Relaxed crystal structures

WP2 (Cmc21), relaxed in r2SCAN+rVV10:
{"group": "Cmc2_1", "cell": {"a": 3.172, "b": 11.157, "c": 4.981}, "sites": [["W", "4a", 0, 0.0933, 0], ["P", "4a", 0, 0.299, 0.1988], ["P", "4a", 0, 0.4307, 0.882]]}

LaP2 (P21/c), relaxed in r2SCAN+rVV10:
{"group": "P2_1/c", "cell": {"a": 4.139, "b": 6.653, "c": 10.278, "beta": 105.61}, "sites": [["La", "4e", 0.5809, 0.1823, 0.36], ["P", "4e", 0.9671, 0.3339, 0.1628], ["P", "4e", 0.1894, 0.1206, 0.0461]]}

ThP2 (P4/nmm), relaxed in r2SCAN+rVV10:
{"group": "P4/nmm", "origin": 1, "cell": {"a": 3.963, "c": 8.342}, "sites": [["Th", "2c", 0, 0.5, 0.2813], ["P", "2a", 0, 0, 0], ["P", "2c", 0, 0.5, 0.6356]]}

ThP2 (P21/m), relaxed in r2SCAN+rVV10:
{"group": "P2_1/m", "cell": {"a": 5.677, "b": 5.622, "c": 8.466, "beta": 91.54}, "sites": [["Th", "2e", 0.9897, 0.25, 0.3004], ["Th", "2e", 0.4908, 0.75, 0.2819], ["P", "2e", 0.004, 0.25, 0.6389], ["P", "2e", 0.5024, 0.75, 0.6322], ["P", "4f", 0.1937, 0.0483, 0.0073]]}

YP2 (P21/c), relaxed in r2SCAN+rVV10:
{"group": "P2_1/c", "cell": {"a": 3.875, "b": 6.422, "c": 9.825, "beta": 105.55}, "sites": [["Y", "4e", 0.58, 0.1905, 0.3561], ["P", "4e", 0.9639, 0.3489, 0.1626], ["P", "4e", 0.2069, 0.1214, 0.0461]]}

CeP2 (P21/c), relaxed in r2SCAN+rVV10:
{"group": "P2_1/c", "cell": {"a": 4.064, "b": 6.519, "c": 10.096, "beta": 105.98}, "sites": [["Ce", "4e", 0.579, 0.1826, 0.3603], ["P", "4e", 0.9659, 0.3403, 0.166], ["P", "4e", 0.1948, 0.1228, 0.048]]}

ThP2 (P21/m), relaxed in r2SCAN+rVV10:
{"group": "P2_1/m", "cell": {"a": 4.071, "b": 3.928, "c": 8.309, "beta": 93.23}, "sites": [["Th", "2e", 0.2265, 0.25, 0.285], ["P", "2e", 0.2564, 0.25, 0.6381], ["P", "2e", 0.6604, 0.25, 0.0113]]}

ThP2 (P21/m), relaxed in r2SCAN:
{"group": "P2_1/m", "cell": {"a": 4.082, "b": 3.938, "c": 8.35, "beta": 93.12}, "sites": [["Th", "2e", 0.227, 0.25, 0.2853], ["P", "2e", 0.2561, 0.25, 0.6379], ["P", "2e", 0.6596, 0.25, 0.0117]]}
